Relaxed surfaces of GePdF6 (Fm-3m)

Miller indices refer to the conventional cell with roughly a = 7.9 Å. A slab's termination, or an adsorbate's site, needn't be the most stable one. Unless it was free, the lattice is the bulk crystal's, which may come from another functional.

A (100) slab (24 F, 4 Ge and 4 Pd atoms), relaxed in r2SCAN with the first 14 atoms held:
32
Lattice="5.5977 0 0 0 5.5977 0 0 0 29.7395" pbc="T T F"
Pd 0 0 12.892
F 1.528 1.528 12.892
F 4.07 1.528 12.892
Ge 2.799 2.799 12.892
F 1.528 4.07 12.892
F 4.07 4.07 12.892
F 2.799 2.799 14.689
F 0 0 15.05
Ge 0 0 16.847
F 1.271 1.271 16.847
F 4.327 1.271 16.847
Pd 2.799 2.799 16.847
F 1.271 4.327 16.847
F 4.327 4.327 16.847
F 0 0 7.179
Ge 0 0 8.901
F 1.29 1.29 8.969
F 4.308 1.29 8.969
Pd 2.799 2.799 8.989
F 1.29 4.308 8.969
F 4.308 4.308 8.969
F 0 0 10.716
F 2.799 2.799 11.1
F 0 0 18.639
F 2.799 2.799 19.025
Pd 0 0 20.75
F 1.509 1.509 20.772
F 4.089 1.509 20.772
Ge 2.799 2.799 20.839
F 1.509 4.089 20.772
F 4.089 4.089 20.772
F 2.799 2.799 22.561

A (311) slab (60 F, 10 Ge and 10 Pd atoms), relaxed in r2SCAN with the first 30 atoms held:
80
Lattice="9.6903 0 0 -3.2232 10.7167 0 0 0 27.0778" pbc="T T F"
F 3.079 2.528 11.694
F 2.346 4.962 11.694
F 1.467 7.886 11.694
F 0.734 10.32 11.694
F 7.191 5.096 11.913
F 5.579 10.454 11.913
Pd 4.84 1.465 12.346
Pd 3.228 6.823 12.346
F 0.878 3.192 12.778
F -0.734 8.551 12.778
F 6.601 0.402 12.997
F 5.723 3.327 12.997
F 4.99 5.76 12.997
F 4.111 8.685 12.997
Ge 6.457 4.875 13.539
Ge 4.845 10.234 13.539
F 8.802 1.065 14.081
F 7.924 3.99 14.081
F 7.191 6.424 14.081
F 6.312 9.348 14.081
F 3.957 1.2 14.3
F 2.346 6.558 14.3
Pd -0.005 2.927 14.732
Pd -1.617 8.285 14.732
F 5.723 4.654 15.164
F 4.111 10.013 15.164
F 1.756 1.864 15.383
F 0.878 4.789 15.384
F 0.145 7.222 15.383
F -0.734 10.147 15.384
F 5.039 7.471 7.386
F 5.467 2.14 7.861
F 7.874 1.317 8.233
F 4.502 5.051 8.719
F 3.022 7.269 8.847
F 7.225 3.758 8.915
Ge 4.8 6.702 8.885
Ge 6.544 2.096 9.183
F 6.587 6.649 9.154
Pd 2.828 9.211 9.32
F 4.775 9.417 9.251
F 2.185 3.631 9.518
F 0.836 8.983 9.498
F 5.874 0.392 9.759
Pd 9.123 0.406 9.934
Pd -1.599 5.369 10
F 5.411 2.644 10.44
F -1.445 9.589 10.499
F 7.733 1.876 10.586
F 4.655 7.052 10.621
F -0.624 7.177 10.58
F 0.883 1.774 10.665
F 0.03 4.235 10.706
Ge 1.608 3.392 11.119
Ge -0.031 8.789 11.145
Ge 1.595 6.323 15.93
Ge 3.263 1.007 15.968
F 4.786 0.035 16.327
F 4.098 2.571 16.443
F 8.446 2.243 16.48
F 2.96 5.353 16.574
F 5.248 6.814 16.578
F 2.318 7.81 16.597
F 6.799 8.767 16.554
Pd 4.965 4.694 17.095
Pd 3.225 9.722 17.09
F -1.988 6.652 17.15
F 2.663 0.787 17.562
F 0.717 6.05 17.554
Pd -1.053 5.049 17.711
F 6.934 4.05 17.756
F 7.011 0.88 17.944
Ge 6.224 7.682 17.864
Ge 8.468 1.91 18.228
F 4.767 8.734 18.185
F -0.085 3.389 18.276
F -0.062 0.704 18.426
F 5.693 6.318 18.882
F -2.479 8.37 19.08
F 7.827 2.412 19.723

A (111) slab (36 F, 6 Ge and 6 Pd atoms), relaxed in r2SCAN with the first 18 atoms held:
48
Lattice="5.5977 0 0 0 9.6903 0 0 0 27.9878" pbc="T T F"
Pd 2.799 1.606 11.709
Pd 0 6.452 11.709
F 1.271 0.724 12.957
F 4.327 0.724 12.957
F 2.799 3.368 12.956
F 1.528 5.569 12.957
F 4.07 5.569 12.957
F 0 8.213 12.956
Ge 2.799 4.835 13.994
Ge 0 9.68 13.994
F 0 1.457 15.032
F 1.528 4.101 15.031
F 4.07 4.101 15.031
F 2.799 6.302 15.032
F 1.271 8.946 15.031
F 4.327 8.946 15.031
Pd 0 3.218 16.279
Pd 2.799 8.063 16.279
F 0 1.971 8.243
F 2.799 7.055 8.162
F 1.297 4.176 8.514
F 4.301 4.176 8.514
F 1.442 9.19 8.853
F 4.155 9.19 8.853
Ge 0 3.223 9.389
Pd 2.799 5.358 9.424
Ge 2.799 8.358 9.454
F 1.58 6.995 10.302
F 4.018 6.995 10.302
F 1.307 2.512 10.439
F 4.29 2.512 10.439
F 0 4.616 10.613
F 2.799 9.175 11.049
F 0 5.34 16.938
F 2.799 0.209 17.375
F 1.492 2.313 17.549
F 4.106 2.313 17.549
F 1.219 7.52 17.686
F 4.379 7.52 17.686
Ge 0 6.157 18.534
Ge 2.799 1.601 18.599
Pd 0 9.157 18.564
F 1.356 5.325 19.134
F 4.241 5.325 19.134
F 1.502 0.648 19.474
F 4.096 0.648 19.474
F 2.799 2.854 19.745
F 0 7.459 19.826

A (211) slab (48 F, 8 Ge and 8 Pd atoms, net moment 2 μB), relaxed in r2SCAN with the first 21 atoms held:
64
Lattice="5.5977 0 0 0 13.7078 0 0 0 27.2004" pbc="T T F"
F 0 3.527 11.399
F 1.528 12.666 11.985
F 4.07 12.666 11.985
F 1.271 5.602 12.134
F 4.327 5.602 12.134
F 2.799 1.033 12.72
Ge 0 4.564 12.867
Pd 0 11.418 12.867
F 2.799 8.095 13.014
F 1.271 3.527 13.6
F 4.327 3.527 13.6
F 1.528 10.17 13.749
F 4.07 10.17 13.749
F 0 5.601 14.335
Pd 2.799 2.279 14.482
Ge 2.799 9.132 14.482
F 0 12.663 14.629
F 1.528 8.095 15.215
F 4.07 8.095 15.215
F 1.271 1.031 15.364
F 4.327 1.031 15.364
F 3.287 4.454 6.739
F 0.23 1.263 8.22
F 1.29 5.101 8.265
Ge 2.867 4.427 8.374
F 0.654 7.849 8.533
F 4.549 3.618 8.681
F 4.428 9.573 8.721
F 1.426 10.269 8.942
Pd 3.292 11.182 9.135
F 2.247 3.028 9.239
F 4.87 12.156 9.184
F 3.444 5.696 9.455
Pd 0.108 2.323 9.717
Ge 0.291 9.041 9.711
F 2.408 12.893 9.689
F 3.917 1.089 10.465
F 4.782 7.924 10.653
F 1.699 8.551 10.743
F 1.301 1.099 10.8
F 5.495 10.268 10.998
Pd 2.942 6.921 11.223
Ge 2.758 0.023 11.257
F 2.731 10.192 15.947
Pd 0.144 6.783 16.078
Ge 5.582 13.645 16.121
F 2.104 5.724 16.294
F 2.622 3.291 16.585
F 4.533 5.093 16.693
F 4.154 12.64 16.715
F 1.163 12.653 16.89
Ge 2.976 4.795 17.55
Pd 3.974 10.769 17.482
F 5.37 0.962 17.601
Pd 0.397 2.898 17.983
F 1.045 7.583 18.112
F 3.85 8.737 18.143
F 3.284 6.421 18.446
F 1.447 4.681 18.49
F 3.879 3.872 18.743
Ge 2.437 8.118 19.016
F 4.974 11.234 18.963
F 1.85 9.692 19.307
F 2.608 7.512 20.581

A (211) slab (48 F, 8 Ge and 8 Pd atoms, net moment 2 μB), relaxed in r2SCAN with the first 21 atoms held:
64
Lattice="5.5977 0 0 0 13.7078 0 0 0 27.2004" pbc="T T F"
F 0 3.527 11.399
F 1.528 12.666 11.985
F 4.07 12.666 11.985
F 1.271 5.602 12.134
F 4.327 5.602 12.134
F 2.799 1.033 12.72
Ge 0 4.564 12.867
Pd 0 11.418 12.867
F 2.799 8.095 13.014
F 1.271 3.527 13.6
F 4.327 3.527 13.6
F 1.528 10.17 13.749
F 4.07 10.17 13.749
F 0 5.601 14.335
Pd 2.799 2.279 14.482
Ge 2.799 9.132 14.482
F 0 12.663 14.629
F 1.528 8.095 15.215
F 4.07 8.095 15.215
F 1.271 1.031 15.364
F 4.327 1.031 15.364
F 3.287 4.47 6.739
F 0.236 1.269 8.215
F 1.297 5.106 8.278
Ge 2.875 4.431 8.377
F 0.652 7.851 8.531
F 4.559 3.623 8.672
F 4.434 9.58 8.713
F 1.435 10.267 8.943
Pd 3.294 11.183 9.131
F 2.26 3.028 9.238
F 4.869 12.159 9.174
F 3.453 5.697 9.459
Pd 0.112 2.328 9.713
Ge 0.29 9.041 9.712
F 2.405 12.888 9.689
F 3.918 1.082 10.462
F 4.773 7.933 10.649
F 1.692 8.548 10.747
F 1.303 1.098 10.796
F 5.496 10.275 10.99
Pd 2.939 6.917 11.227
Ge 2.757 0.024 11.257
F 2.733 10.2 15.945
Pd 0.157 6.778 16.094
Ge 5.583 13.647 16.12
F 2.158 5.733 16.303
F 2.633 3.287 16.584
F 4.577 5.062 16.713
F 4.161 12.637 16.722
F 1.166 12.657 16.89
Pd 4.002 10.752 17.463
F 5.372 0.968 17.599
Ge 3.006 4.787 17.553
Pd 0.405 2.905 17.975
F 1.101 7.566 18.148
F 3.896 8.713 18.107
F 1.472 4.676 18.489
F 3.336 6.396 18.47
F 3.89 3.84 18.746
F 5.034 11.194 18.928
Ge 2.503 8.107 19.024
F 1.932 9.69 19.309
F 2.711 7.529 20.595
